Relaxed structures: CaIrAl4Si2

In CaIrAl4Si2, one Si atom in 8 was replaced by Ni, In or Pb. All runs used one cell of 32 atoms, in which the atoms and the lattice relaxed.

CaIrAl4Si2 (P4/mmm), relaxed in LDA (our DFT code):
{"group": "P4/mmm", "cell": {"a": 4.092, "c": 8.294}, "sites": [["Al", "4i", 0, 0.5, 0.3307], ["Ca", "1a", 0, 0, 0], ["Ir", "1b", 0, 0, 0.5], ["Si", "2h", 0.5, 0.5, 0.1402]]}

CaIrAl4Si2 (P4/mmm), relaxed in SG4 (VASP):
{"group": "P4/mmm", "cell": {"a": 4.123, "c": 8.352}, "sites": [["Al", "4i", 0, 0.5, 0.3309], ["Ca", "1a", 0, 0, 0], ["Ir", "1b", 0, 0, 0.5], ["Si", "2h", 0.5, 0.5, 0.1403]]}

CaIrAl4Si2 (P4/mmm), relaxed in HSE06 (our DFT code):
{"group": "P4/mmm", "cell": {"a": 4.137, "c": 8.383}, "sites": [["Al", "4i", 0, 0.5, 0.3321], ["Ca", "1a", 0, 0, 0], ["Ir", "1b", 0, 0, 0.5], ["Si", "2h", 0.5, 0.5, 0.1404]]}

Ni substituting for Si in CaIrAl4Si2 (P4/mmm), 1 in 8, relaxed in r2SCAN (our DFT code):
{"group": "I4mm", "cell": {"a": 8.268, "c": 16.615}, "sites": [["Al", "8d", 0, 0.2356, 0.4106], ["Al", "8d", 0, 0.2447, 0.0853], ["Al", "8d", 0, 0.2507, 0.5833], ["Al", "8d", 0, 0.2528, 0.9161], ["Ca", "8c", 0.2477, 0.2477, 0.2514], ["Ir", "8c", 0.2497, 0.2497, 0.0003], ["Ni", "2a", 0, 0, 0.3226], ["Si", "2a", 0, 0, 0.1878], ["Si", "2a", 0, 0, 0.6798], ["Si", "2a", 0, 0, 0.8209], ["Si", "4b", 0, 0.5, 0.1792], ["Si", "4b", 0, 0.5, 0.3215]]}

Ni substituting for Si in CaIrAl4Si2 (P4/mmm), 1 in 8, relaxed in PBEsol (VASP):
{"group": "I4mm", "cell": {"a": 8.238, "c": 16.605}, "sites": [["Al", "8d", 0, 0.2365, 0.4102], ["Al", "8d", 0, 0.2447, 0.0857], ["Al", "8d", 0, 0.2509, 0.5836], ["Al", "8d", 0, 0.253, 0.9158], ["Ca", "8c", 0.2481, 0.2481, 0.2512], ["Ir", "8c", 0.2498, 0.2498, 0.0002], ["Ni", "2a", 0, 0, 0.3228], ["Si", "2a", 0, 0, 0.1885], ["Si", "2a", 0, 0, 0.68], ["Si", "2a", 0, 0, 0.8208], ["Si", "4b", 0, 0.5, 0.1794], ["Si", "4b", 0, 0.5, 0.3212]]}

Ni substituting for Si in CaIrAl4Si2 (P4/mmm), 1 in 8, relaxed in LDA (our DFT code):
{"group": "I4mm", "cell": {"a": 8.168, "c": 16.449}, "sites": [["Al", "8d", 0, 0.236, 0.4097], ["Al", "8d", 0, 0.2445, 0.0861], ["Al", "8d", 0, 0.2509, 0.5838], ["Al", "8d", 0, 0.253, 0.9155], ["Ca", "8c", 0.2482, 0.2482, 0.2512], ["Ir", "8c", 0.2497, 0.2497, 0.0001], ["Ni", "2a", 0, 0, 0.3231], ["Si", "2a", 0, 0, 0.1892], ["Si", "2a", 0, 0, 0.68], ["Si", "2a", 0, 0, 0.8207], ["Si", "4b", 0, 0.5, 0.1795], ["Si", "4b", 0, 0.5, 0.3212]]}

Ni substituting for Si in CaIrAl4Si2 (P4/mmm), 1 in 8, relaxed in SG4 (VASP):
{"group": "I4mm", "cell": {"a": 8.229, "c": 16.587}, "sites": [["Al", "8d", 0, 0.2367, 0.4102], ["Al", "8d", 0, 0.2447, 0.0858], ["Al", "8d", 0, 0.2509, 0.5838], ["Al", "8d", 0, 0.253, 0.9157], ["Ca", "8c", 0.2484, 0.2484, 0.251], ["Ir", "8c", 0.2498, 0.2498, 0.0002], ["Ni", "2a", 0, 0, 0.3226], ["Si", "2a", 0, 0, 0.1883], ["Si", "2a", 0, 0, 0.6801], ["Si", "2a", 0, 0, 0.8208], ["Si", "4b", 0, 0.5, 0.1795], ["Si", "4b", 0, 0.5, 0.3211]]}

Ni substituting for Si in CaIrAl4Si2 (P4/mmm), 1 in 8, relaxed in HSE06 (our DFT code):
{"group": "I4mm", "cell": {"a": 8.251, "c": 16.674}, "sites": [["Al", "8d", 0, 0.2357, 0.4109], ["Al", "8d", 0, 0.2445, 0.0852], ["Al", "8d", 0, 0.2507, 0.5833], ["Al", "8d", 0, 0.2528, 0.9163], ["Ca", "8c", 0.248, 0.248, 0.251], ["Ir", "8c", 0.2498, 0.2498, 0.0004], ["Ni", "2a", 0, 0, 0.3224], ["Si", "2a", 0, 0, 0.1877], ["Si", "2a", 0, 0, 0.6802], ["Si", "2a", 0, 0, 0.8208], ["Si", "4b", 0, 0.5, 0.1794], ["Si", "4b", 0, 0.5, 0.3212]]}

In substituting for Si in CaIrAl4Si2 (P4/mmm), 1 in 8, relaxed in r2SCAN (our DFT code):
{"group": "I4mm", "cell": {"a": 8.308, "c": 16.947}, "sites": [["Al", "8d", 0, 0.2508, 0.9169], ["Al", "8d", 0, 0.2511, 0.5842], ["Al", "8d", 0, 0.2513, 0.0833], ["Al", "8d", 0, 0.2584, 0.4181], ["Ca", "8c", 0.2473, 0.2473, 0.7474], ["In", "2a", 0, 0, 0.3198], ["Ir", "8c", 0.2498, 0.2498, 0.0013], ["Si", "2a", 0, 0, 0.1716], ["Si", "2a", 0, 0, 0.68], ["Si", "2a", 0, 0, 0.8212], ["Si", "4b", 0, 0.5, 0.1802], ["Si", "4b", 0, 0.5, 0.3212]]}

In substituting for Si in CaIrAl4Si2 (P4/mmm), 1 in 8, relaxed in PBEsol (VASP):
{"group": "I4mm", "cell": {"a": 8.274, "c": 16.944}, "sites": [["Al", "8d", 0, 0.2506, 0.9164], ["Al", "8d", 0, 0.2509, 0.5847], ["Al", "8d", 0, 0.2514, 0.0839], ["Al", "8d", 0, 0.2579, 0.4178], ["Ca", "8c", 0.2472, 0.2472, 0.747], ["In", "2a", 0, 0, 0.3194], ["Ir", "8c", 0.2497, 0.2497, 0.0014], ["Si", "2a", 0, 0, 0.1722], ["Si", "2a", 0, 0, 0.6802], ["Si", "2a", 0, 0, 0.8209], ["Si", "4b", 0, 0.5, 0.1806], ["Si", "4b", 0, 0.5, 0.3209]]}

In substituting for Si in CaIrAl4Si2 (P4/mmm), 1 in 8, relaxed in LDA (our DFT code):
{"group": "I4mm", "cell": {"a": 8.2, "c": 16.801}, "sites": [["Al", "8d", 0, 0.2505, 0.9162], ["Al", "8d", 0, 0.2508, 0.5849], ["Al", "8d", 0, 0.2514, 0.0841], ["Al", "8d", 0, 0.2576, 0.4175], ["Ca", "8c", 0.2473, 0.2473, 0.7469], ["In", "2a", 0, 0, 0.3193], ["Ir", "8c", 0.2497, 0.2497, 0.0014], ["Si", "2a", 0, 0, 0.1724], ["Si", "2a", 0, 0, 0.6803], ["Si", "2a", 0, 0, 0.8208], ["Si", "4b", 0, 0.5, 0.1807], ["Si", "4b", 0, 0.5, 0.3208]]}

In substituting for Si in CaIrAl4Si2 (P4/mmm), 1 in 8, relaxed in SG4 (VASP):
{"group": "I4mm", "cell": {"a": 8.265, "c": 16.92}, "sites": [["Al", "8d", 0, 0.2505, 0.9162], ["Al", "8d", 0, 0.2509, 0.5847], ["Al", "8d", 0, 0.2515, 0.0839], ["Al", "8d", 0, 0.2582, 0.4178], ["Ca", "8c", 0.247, 0.247, 0.7471], ["In", "2a", 0, 0, 0.3194], ["Ir", "8c", 0.2497, 0.2497, 0.0014], ["Si", "2a", 0, 0, 0.1721], ["Si", "2a", 0, 0, 0.6802], ["Si", "2a", 0, 0, 0.8207], ["Si", "4b", 0, 0.5, 0.1806], ["Si", "4b", 0, 0.5, 0.3207]]}

In substituting for Si in CaIrAl4Si2 (P4/mmm), 1 in 8, relaxed in HSE06 (our DFT code):
{"group": "I4mm", "cell": {"a": 8.293, "c": 16.994}, "sites": [["Al", "8d", 0, 0.2511, 0.9171], ["Al", "8d", 0, 0.2514, 0.584], ["Al", "8d", 0, 0.2514, 0.0832], ["Al", "8d", 0, 0.258, 0.4181], ["Ca", "8c", 0.2473, 0.2473, 0.7472], ["In", "2a", 0, 0, 0.3194], ["Ir", "8c", 0.2498, 0.2498, 0.0015], ["Si", "2a", 0, 0, 0.1716], ["Si", "2a", 0, 0, 0.6802], ["Si", "2a", 0, 0, 0.8212], ["Si", "4b", 0, 0.5, 0.1806], ["Si", "4b", 0, 0.5, 0.3211]]}

Pb substituting for Si in CaIrAl4Si2 (P4/mmm), 1 in 8, relaxed in r2SCAN (our DFT code):
{"group": "I4mm", "cell": {"a": 8.34, "c": 16.947}, "sites": [["Al", "8d", 0, 0.2494, 0.9167], ["Al", "8d", 0, 0.2511, 0.5844], ["Al", "8d", 0, 0.2528, 0.0829], ["Al", "8d", 0, 0.2659, 0.4211], ["Ca", "8c", 0.2466, 0.2466, 0.7451], ["Ir", "8c", 0.2496, 0.2496, 0.0014], ["Pb", "2a", 0, 0, 0.3218], ["Si", "2a", 0, 0, 0.1691], ["Si", "2a", 0, 0, 0.6796], ["Si", "2a", 0, 0, 0.8208], ["Si", "4b", 0, 0.5, 0.1804], ["Si", "4b", 0, 0.5, 0.3209]]}

Pb substituting for Si in CaIrAl4Si2 (P4/mmm), 1 in 8, relaxed in PBEsol (VASP):
{"group": "I4mm", "cell": {"a": 8.311, "c": 16.934}, "sites": [["Al", "8d", 0, 0.249, 0.9163], ["Al", "8d", 0, 0.2509, 0.5849], ["Al", "8d", 0, 0.2529, 0.0834], ["Al", "8d", 0, 0.2656, 0.4209], ["Ca", "8c", 0.2463, 0.2463, 0.7447], ["Ir", "8c", 0.2496, 0.2496, 0.0015], ["Pb", "2a", 0, 0, 0.3215], ["Si", "2a", 0, 0, 0.1696], ["Si", "2a", 0, 0, 0.6798], ["Si", "2a", 0, 0, 0.8205], ["Si", "4b", 0, 0.5, 0.1806], ["Si", "4b", 0, 0.5, 0.3207]]}

Pb substituting for Si in CaIrAl4Si2 (P4/mmm), 1 in 8, relaxed in LDA (our DFT code):
{"group": "I4mm", "cell": {"a": 8.238, "c": 16.793}, "sites": [["Al", "8d", 0, 0.2491, 0.9161], ["Al", "8d", 0, 0.2508, 0.5852], ["Al", "8d", 0, 0.253, 0.0837], ["Al", "8d", 0, 0.2653, 0.4208], ["Ca", "8c", 0.2464, 0.2464, 0.744], ["Ir", "8c", 0.2496, 0.2496, 0.0016], ["Pb", "2a", 0, 0, 0.3213], ["Si", "2a", 0, 0, 0.1697], ["Si", "2a", 0, 0, 0.68], ["Si", "2a", 0, 0, 0.8204], ["Si", "4b", 0, 0.5, 0.1808], ["Si", "4b", 0, 0.5, 0.3207]]}

Pb substituting for Si in CaIrAl4Si2 (P4/mmm), 1 in 8, relaxed in SG4 (VASP):
{"group": "I4mm", "cell": {"a": 8.302, "c": 16.904}, "sites": [["Al", "8d", 0, 0.2489, 0.916], ["Al", "8d", 0, 0.2509, 0.5849], ["Al", "8d", 0, 0.253, 0.0835], ["Al", "8d", 0, 0.266, 0.4208], ["Ca", "8c", 0.2462, 0.2462, 0.7451], ["Ir", "8c", 0.2495, 0.2495, 0.0014], ["Pb", "2a", 0, 0, 0.3216], ["Si", "2a", 0, 0, 0.1696], ["Si", "2a", 0, 0, 0.6797], ["Si", "2a", 0, 0, 0.8203], ["Si", "4b", 0, 0.5, 0.1805], ["Si", "4b", 0, 0.5, 0.3205]]}

Pb substituting for Si in CaIrAl4Si2 (P4/mmm), 1 in 8, relaxed in HSE06 (our DFT code):
{"group": "I4mm", "cell": {"a": 8.328, "c": 16.975}, "sites": [["Al", "8d", 0, 0.2497, 0.9168], ["Al", "8d", 0, 0.2514, 0.5843], ["Al", "8d", 0, 0.2531, 0.0828], ["Al", "8d", 0, 0.2655, 0.4211], ["Ca", "8c", 0.2465, 0.2465, 0.7448], ["Ir", "8c", 0.2497, 0.2497, 0.0015], ["Pb", "2a", 0, 0, 0.3215], ["Si", "2a", 0, 0, 0.1695], ["Si", "2a", 0, 0, 0.6799], ["Si", "2a", 0, 0, 0.8207], ["Si", "4b", 0, 0.5, 0.1807], ["Si", "4b", 0, 0.5, 0.3208]]}
